Relaxed structures: Im-3m W(110) on Cmcm Pd3S(110)

4 cells of W(110) on 1 of Pd3S(110), with [1-10] along [1-10]; the film is strained by +1.9% and −0.3% in the plane and −0.5% along its normal. The learned potential PET-MAD placed the film on the substrate, for up to three pairs of terminations. DFT then relaxed up to 6 Å on each side of the interface, with the rest of the substrate held and the rest of the film rigid, and the same atoms of each slab alone.

The interface (Pd18S6W24), relaxed in r2SCAN+rVV10:
48
Lattice="4.5546 0 0 0 6.2993 0 0 0 38.4" pbc="T T F"
Pd 2.712 4.106 6.935
Pd 0.256 1.739 7.147
S 2.516 1.783 7.249
Pd 0.503 4.521 8.435
Pd 2.825 6.282 8.787
Pd 2.805 2.934 9.293
Pd 0.544 1.288 9.78
S 3.712 4.754 10.333
Pd 1.441 4.874 10.997
Pd 2.768 1.366 11.423
S 0.421 1.575 12.023
Pd 3.711 4.724 12.721
Pd 1.403 0 13.372
Pd 1.403 3.15 13.372
Pd 3.648 1.601 14.06
S 2.446 4.741 14.639
Pd 0.139 4.66 15.418
Pd 1.31 1.644 15.785
S 3.599 2.032 16.366
Pd 2.408 5.388 16.852
Pd 4.326 0.605 18.148
Pd 4.312 3.699 18.117
Pd 2.04 2.163 18.38
S 1.425 5.309 18.833
W 3.562 5.299 20.411
W 1.307 0.646 20.549
W 3.6 2.166 20.513
W 1.302 3.674 20.539
W 3.603 0.583 22.676
W 1.335 2.162 22.735
W 3.601 3.741 22.678
W 1.323 5.311 22.688
W 1.337 0.587 24.915
W 3.614 2.163 24.916
W 1.336 3.74 24.915
W 3.613 5.313 24.904
W 3.618 0.588 27.136
W 1.34 2.163 27.136
W 3.618 3.738 27.136
W 1.34 5.313 27.136
W 1.34 0.587 29.352
W 3.617 2.162 29.352
W 1.34 3.736 29.352
W 3.617 5.311 29.352
W 3.615 0.587 31.489
W 1.337 2.161 31.489
W 3.615 3.736 31.489
W 1.337 5.311 31.489

The strained slab of Im-3m W(110) alone (W24), relaxed in r2SCAN+rVV10:
24
Lattice="4.5546 0 0 0 6.2993 0 0 0 24" pbc="T T F"
W 1.326 0.621 6.52
W 3.603 2.196 6.52
W 1.326 3.771 6.52
W 3.603 5.346 6.52
W 3.603 0.622 8.66
W 1.325 2.196 8.66
W 3.603 3.771 8.66
W 1.325 5.346 8.66
W 1.325 0.622 10.888
W 3.603 2.196 10.888
W 1.325 3.771 10.888
W 3.603 5.346 10.888
W 3.603 0.622 13.112
W 1.326 2.197 13.112
W 3.603 3.771 13.112
W 1.326 5.346 13.112
W 1.326 0.62 15.328
W 3.603 2.195 15.328
W 1.326 3.77 15.328
W 3.603 5.345 15.328
W 3.6 0.62 17.465
W 1.323 2.195 17.465
W 3.6 3.77 17.465
W 1.323 5.345 17.465

The interface (Pd18S6W24), relaxed in r2SCAN+rVV10:
48
Lattice="4.5546 0 0 0 6.2993 0 0 0 38.4" pbc="T T F"
S 3.148 1.577 6.71
Pd 2.023 4.716 7.467
Pd 4.261 0.019 8.003
Pd 4.261 3.124 8.013
Pd 1.915 1.57 8.62
S 0.647 4.725 9.314
Pd 2.885 4.731 10.039
Pd 4.139 1.57 10.363
S 1.817 1.576 10.976
Pd 0.561 4.722 11.662
Pd 2.805 0 12.339
Pd 2.805 3.15 12.339
Pd 0.497 1.575 12.99
S 3.833 4.725 13.658
Pd 1.519 4.726 14.298
Pd 2.714 1.576 14.669
S 0.402 1.577 15.352
Pd 3.758 4.727 16.003
Pd 1.413 3.188 16.64
Pd 1.413 6.267 16.64
Pd 3.512 1.577 17.329
S 2.549 4.728 18.007
Pd 0.264 4.729 18.719
Pd 1.131 1.579 18.814
W 2.766 4.73 20.671
W 0.495 0.024 20.809
W 2.844 1.58 20.773
W 0.495 3.136 20.809
W 2.789 0.003 22.928
W 2.789 3.158 22.928
W 0.506 4.73 22.948
W 0.528 1.58 22.97
W 0.515 0.004 25.166
W 2.796 1.581 25.163
W 0.515 3.157 25.166
W 2.791 4.73 25.161
W 2.792 0.006 27.387
W 0.515 1.581 27.387
W 2.792 3.155 27.387
W 0.515 4.73 27.387
W 0.515 0.004 29.604
W 2.792 1.579 29.604
W 0.515 3.154 29.604
W 2.792 4.729 29.604
W 2.79 0.004 31.74
W 0.512 1.579 31.74
W 2.79 3.154 31.74
W 0.512 4.728 31.74

The interface (Pd18S6W24), relaxed in r2SCAN+rVV10:
48
Lattice="4.5546 0 0 0 6.2993 0 0 0 38.4" pbc="T T F"
Pd 4.169 1.571 6.561
S 1.857 1.577 6.94
Pd 0.526 4.722 7.807
Pd 2.789 3.18 8.388
Pd 2.788 6.268 8.382
Pd 0.539 1.577 9.079
S 3.775 4.728 9.712
Pd 1.465 4.727 10.405
Pd 2.766 1.575 10.736
S 0.432 1.576 11.351
Pd 3.711 4.724 12.056
Pd 1.403 0 12.707
Pd 1.403 3.15 12.707
Pd 3.649 1.575 13.358
S 2.401 4.724 14.034
Pd 0.074 4.723 14.7
Pd 1.329 1.573 15.106
S 3.55 1.573 15.642
Pd 2.271 4.722 16.348
Pd 4.486 0.061 17.012
Pd 4.486 3.084 17.011
S 0.89 4.722 18.32
Pd 3.085 1.571 18.914
Pd 3.144 4.72 18.939
W 0.832 4.72 20.835
W 0.814 1.571 20.896
W 3.099 0.021 20.991
W 3.099 3.121 20.991
W 0.816 0.001 23.086
W 3.088 1.57 23.137
W 0.816 3.14 23.086
W 3.094 4.72 23.124
W 0.81 1.571 25.33
W 3.09 3.147 25.333
W 0.811 4.72 25.328
W 3.09 6.293 25.333
W 3.089 1.57 27.553
W 0.812 3.145 27.553
W 3.089 4.72 27.553
W 0.812 6.295 27.553
W 0.811 1.569 29.769
W 3.089 3.144 29.769
W 0.811 4.718 29.769
W 3.089 6.293 29.769
W 3.086 1.569 31.906
W 0.809 3.143 31.906
W 3.086 4.718 31.906
W 0.809 6.293 31.906
